Relaxed crystal structures

Na2MoTe4O12 (C2/c), relaxed in r2SCAN:
{"group": "C2/c", "cell": {"a": 17.358, "b": 5.808, "c": 11.323, "beta": 105.04}, "sites": [["Na", "8f", 0.21, 0.2312, 0.2634], ["Mo", "4e", 0, 0.3355, 0.25], ["Te", "8f", 0.0958, 0.2231, 0.5952], ["Te", "8f", 0.1559, 0.3225, 0.9334], ["O", "8f", 0.0128, 0.3764, 0.6348], ["O", "8f", 0.0245, 0.1493, 0.145], ["O", "8f", 0.1097, 0.3994, 0.3389], ["O", "8f", 0.16, 0.1523, 0.7514], ["O", "8f", 0.1624, 0.4927, 0.5891], ["O", "8f", 0.2428, 0.0749, 0.0726]]}

Na7CuMo4O16 (P2/m), relaxed in r2SCAN:
{"group": "P2/m", "cell": {"a": 6.376, "b": 6.392, "c": 8.923, "beta": 90.81}, "sites": [["Cu", "1a", 0, 0, 0], ["Na", "1d", 0.5, 0, 0], ["Na", "1h", 0.5, 0.5, 0.5], ["Na", "1f", 0, 0.5, 0.5], ["Na", "4o", 0.7543, 0.2481, 0.2487], ["Mo", "2m", 0.7512, 0, 0.6327], ["Mo", "2n", 0.2469, 0.5, 0.1243], ["O", "2m", 0.5179, 0, 0.7376], ["O", "2m", 0.9711, 0, 0.7604], ["O", "4o", 0.7557, 0.2248, 0.5166], ["O", "2n", 0.0233, 0.5, 0.2401], ["O", "2n", 0.4789, 0.5, 0.2368], ["O", "4o", 0.2404, 0.2697, 0.012]]}

Na15AuMo8O32 (C2/m), relaxed in r2SCAN:
{"group": "C2/m", "cell": {"a": 12.821, "b": 13.141, "c": 8.97, "beta": 89.66}, "sites": [["Au", "2a", 0, 0, 0], ["Na", "2b", 0, 0.5, 0], ["Na", "4i", 0.2461, 0, -0.0048], ["Na", "4f", 0.25, 0.25, 0.5], ["Na", "4h", 0, 0.2541, 0.5], ["Na", "8j", 0.3764, 0.1266, 0.2451], ["Na", "8j", 0.878, 0.1252, 0.2475], ["Mo", "4i", 0.3728, 0, 0.6201], ["Mo", "4i", 0.8759, 0, 0.6366], ["Mo", "8j", 0.1298, 0.259, 0.1296], ["O", "4i", 0.2582, 0, 0.732], ["O", "4i", 0.4851, 0, 0.7341], ["O", "8j", 0.3737, 0.1114, 0.5079], ["O", "4i", 0.7587, 0, 0.7397], ["O", "4i", 0.9857, 0, 0.7652], ["O", "8j", 0.8805, 0.1087, 0.5215], ["O", "8j", 0.0133, 0.2501, 0.2381], ["O", "8j", 0.2407, 0.257, 0.2476], ["O", "8j", 0.14, 0.1525, 0.0122], ["O", "8j", 0.1257, 0.3703, 0.0179]]}

Na15CuMo8O32 (R-3m), relaxed in r2SCAN:
{"group": "R-3m", "cell": {"a": 12.749, "c": 15.684}, "sites": [["Na", "9d", 0.5, 0, 0.5], ["Na", "18f", 0.2493, 0, 0], ["Na", "18h", 0.0828, 0.9172, 0.6651], ["Cu", "3b", 0, 0, 0.5], ["Mo", "6c", 0, 0, 0.1257], ["Mo", "18h", 0.1651, 0.8349, 0.4591], ["O", "6c", 0, 0, 0.2387], ["O", "18h", 0.0756, 0.9244, 0.9122], ["O", "18h", 0.0876, 0.9124, 0.4261], ["O", "18h", 0.1661, 0.8339, 0.0946], ["O", "36i", 0.0176, 0.2609, 0.2466]]}

Na3CuMo2O8 (C2/m), relaxed in r2SCAN:
{"group": "C2/m", "cell": {"a": 10.555, "b": 6.745, "c": 6.382, "beta": 125.85}, "sites": [["Na", "2a", 0, 0, 0], ["Na", "4e", 0.25, 0.25, 0], ["Cu", "2c", 0, 0, 0.5], ["Mo", "4i", 0.3586, 0, 0.6175], ["O", "4i", 0.2202, 0, 0.7004], ["O", "4i", 0.2645, 0, 0.2792], ["O", "8j", 0.0232, 0.2869, 0.2524]]}

NaAgMoO4 (Imma), relaxed in r2SCAN:
{"group": "Imma", "cell": {"a": 6.746, "b": 6.3, "c": 9.124}, "sites": [["Ag", "4b", 0, 0, 0.5], ["Na", "4c", 0.25, 0.25, 0.25], ["Mo", "4e", 0, 0.25, 0.8717], ["O", "8h", 0, 0.4812, 0.7593], ["O", "8i", 0.2138, 0.25, 0.9843]]}

Na3AgMo2O8 (R-3m), relaxed in r2SCAN:
{"group": "R-3m", "cell": {"a": 6.519, "c": 15.515}, "sites": [["Na", "9d", 0.5, 0, 0.5], ["Ag", "3a", 0, 0, 0], ["Mo", "6c", 0, 0, 0.3747], ["O", "6c", 0, 0, 0.2603], ["O", "18h", 0.1481, 0.8519, 0.5869]]}
